Relaxed structures from a DFT study of cyclo[C(CHC)CCCHCH] adsorbed on Ru(0001)

They can include metastable forms and reference structures, such as a clean host or a free molecule. Learned potentials proposed many of the starting structures, and made any amorphous part.

A slab (C7H3Ru64), relaxed in rev-vdW-DF2 with the first 32 atoms held:
74
Lattice="10.8425 0 0 -5.4212 9.3898 0 0 0 25" pbc="T T F"
Ru 0 1.565 6
Ru 2.711 1.565 6
Ru 5.421 1.565 6
Ru 8.132 1.565 6
Ru -1.355 3.912 6
Ru 1.355 3.912 6
Ru 4.066 3.912 6
Ru 6.777 3.912 6
Ru -2.711 6.26 6
Ru 0 6.26 6
Ru 2.711 6.26 6
Ru 5.421 6.26 6
Ru -4.066 8.607 6
Ru -1.355 8.607 6
Ru 1.355 8.607 6
Ru 4.066 8.607 6
Ru 1.355 0.783 8.138
Ru 4.066 0.783 8.138
Ru 6.777 0.783 8.138
Ru 9.487 0.783 8.138
Ru 0 3.13 8.138
Ru 2.711 3.13 8.138
Ru 5.421 3.13 8.138
Ru 8.132 3.13 8.138
Ru -1.355 5.477 8.138
Ru 1.355 5.477 8.138
Ru 4.066 5.477 8.138
Ru 6.777 5.477 8.138
Ru -2.711 7.825 8.138
Ru 0 7.825 8.138
Ru 2.711 7.825 8.138
Ru 5.421 7.825 8.138
Ru 0.009 6.253 10.239
Ru 2.716 1.549 10.271
Ru 0.009 1.556 10.269
Ru 5.431 1.56 10.268
Ru 8.139 1.565 10.27
Ru -1.347 3.901 10.264
Ru 1.365 3.905 10.253
Ru 4.068 3.917 10.275
Ru 6.786 3.908 10.27
Ru -2.698 6.258 10.288
Ru 2.722 6.251 10.266
Ru 5.423 6.261 10.284
Ru -4.053 8.606 10.252
Ru -1.37 8.611 10.264
Ru 1.385 8.618 10.26
Ru 4.079 8.592 10.282
Ru 1.365 0.783 12.326
Ru 4.081 0.815 12.332
Ru 6.789 0.782 12.329
Ru 9.487 0.771 12.332
Ru 0.018 3.095 12.325
Ru 2.697 3.103 12.325
Ru 5.41 3.146 12.327
Ru 8.144 3.136 12.328
Ru 6.734 5.457 12.341
Ru 5.488 7.838 12.337
Ru 0.008 7.929 12.327
Ru -1.378 5.436 12.399
Ru 1.301 5.44 12.379
Ru 4.104 5.456 12.445
Ru -2.665 7.761 12.44
Ru 2.732 7.901 12.4
C 2.692 6.234 13.65
C 0.025 6.445 13.769
C -1.338 7.049 13.959
C 2.157 6.539 14.948
C 0.766 6.608 15.032
C -1.38 7.35 15.39
H 2.809 6.768 15.797
H -2.252 7.783 15.879
C -0.169 7.097 16.005
H 0.061 7.306 17.049

A slab (C7H3Ru64), relaxed in rev-vdW-DF2 with the first 32 atoms held:
74
Lattice="10.8425 0 0 -5.4212 9.3898 0 0 0 25" pbc="T T F"
Ru 0 1.565 6
Ru 2.711 1.565 6
Ru 5.421 1.565 6
Ru 8.132 1.565 6
Ru -1.355 3.912 6
Ru 1.355 3.912 6
Ru 4.066 3.912 6
Ru 6.777 3.912 6
Ru -2.711 6.26 6
Ru 0 6.26 6
Ru 2.711 6.26 6
Ru 5.421 6.26 6
Ru -4.066 8.607 6
Ru -1.355 8.607 6
Ru 1.355 8.607 6
Ru 4.066 8.607 6
Ru 1.355 0.783 8.138
Ru 4.066 0.783 8.138
Ru 6.777 0.783 8.138
Ru 9.487 0.783 8.138
Ru 0 3.13 8.138
Ru 2.711 3.13 8.138
Ru 5.421 3.13 8.138
Ru 8.132 3.13 8.138
Ru -1.355 5.477 8.138
Ru 1.355 5.477 8.138
Ru 4.066 5.477 8.138
Ru 6.777 5.477 8.138
Ru -2.711 7.825 8.138
Ru 0 7.825 8.138
Ru 2.711 7.825 8.138
Ru 5.421 7.825 8.138
Ru 5.42 1.576 10.24
Ru 2.717 6.236 10.238
Ru -4.05 8.615 10.235
Ru 2.718 1.55 10.273
Ru 8.134 1.549 10.276
Ru 0.002 1.554 10.278
Ru -1.351 3.9 10.266
Ru 1.357 3.913 10.274
Ru 4.073 3.913 10.267
Ru 6.786 3.899 10.278
Ru 5.423 6.243 10.26
Ru -2.703 6.271 10.267
Ru 0.011 6.26 10.269
Ru -1.354 8.608 10.277
Ru 1.37 8.601 10.283
Ru 4.046 8.619 10.27
Ru 4.123 0.807 12.32
Ru 2.715 3.121 12.328
Ru 0.052 3.157 12.323
Ru 5.411 3.155 12.319
Ru 8.14 3.201 12.336
Ru 6.781 5.438 12.312
Ru -1.365 5.504 12.328
Ru 1.364 5.495 12.321
Ru 4.081 5.458 12.322
Ru -0.03 7.816 12.338
Ru 5.405 7.786 12.306
Ru 6.71 0.761 12.402
Ru 1.379 0.864 12.395
Ru -2.649 7.787 12.43
Ru 2.676 7.765 12.406
Ru 9.494 0.859 12.657
C -4.028 8.634 13.612
C 7.847 0.665 14.093
C 3.192 8.815 14.075
C 5.707 8.208 14.42
C 4.555 9.125 14.54
C 8.724 1.715 14.581
C 10.028 1.148 14.822
H 8.439 2.747 14.819
H 5.76 7.328 15.069
H 0.055 1.68 15.206

A slab (C7H3Ru64), relaxed in rev-vdW-DF2 with the first 32 atoms held:
74
Lattice="10.8425 0 0 -5.4212 9.3898 0 0 0 25" pbc="T T F"
Ru 0 1.565 6
Ru 2.711 1.565 6
Ru 5.421 1.565 6
Ru 8.132 1.565 6
Ru -1.355 3.912 6
Ru 1.355 3.912 6
Ru 4.066 3.912 6
Ru 6.777 3.912 6
Ru -2.711 6.26 6
Ru 0 6.26 6
Ru 2.711 6.26 6
Ru 5.421 6.26 6
Ru -4.066 8.607 6
Ru -1.355 8.607 6
Ru 1.355 8.607 6
Ru 4.066 8.607 6
Ru 1.355 0.783 8.138
Ru 4.066 0.783 8.138
Ru 6.777 0.783 8.138
Ru 9.487 0.783 8.138
Ru 0 3.13 8.138
Ru 2.711 3.13 8.138
Ru 5.421 3.13 8.138
Ru 8.132 3.13 8.138
Ru -1.355 5.477 8.138
Ru 1.355 5.477 8.138
Ru 4.066 5.477 8.138
Ru 6.777 5.477 8.138
Ru -2.711 7.825 8.138
Ru 0 7.825 8.138
Ru 2.711 7.825 8.138
Ru 5.421 7.825 8.138
Ru -1.317 3.947 10.241
Ru 5.408 6.259 10.243
Ru 1.365 8.597 10.247
Ru 8.127 1.535 10.255
Ru 0.005 1.559 10.265
Ru 2.725 1.565 10.272
Ru 5.443 1.573 10.286
Ru 1.369 3.906 10.277
Ru 4.085 3.91 10.271
Ru 6.778 3.886 10.257
Ru -2.692 6.261 10.252
Ru -0.005 6.27 10.275
Ru 2.718 6.258 10.277
Ru -4.048 8.599 10.275
Ru -1.355 8.599 10.293
Ru 4.066 8.61 10.269
Ru 4.017 0.746 12.339
Ru 1.366 0.759 12.33
Ru 9.507 0.769 12.322
Ru 2.693 3.128 12.323
Ru 8.262 3.055 12.302
Ru -0.001 3.151 12.321
Ru 1.331 5.477 12.328
Ru 4.028 5.509 12.321
Ru 6.704 5.496 12.323
Ru 0.039 7.849 12.33
Ru 2.717 7.843 12.321
Ru 5.381 7.838 12.314
Ru -1.296 5.449 12.429
Ru -2.715 7.868 12.443
Ru 6.774 0.766 12.452
Ru 5.344 3.139 12.676
C -2.724 6.191 13.637
C 7.244 3.148 13.969
C 6.43 1.957 14.127
C 6.566 4.336 14.485
C 7.036 5.706 14.474
C 5.186 2.409 14.736
C 5.233 3.847 14.849
H 4.365 1.786 15.091
H 6.45 6.432 15.05
H 4.436 4.463 15.269
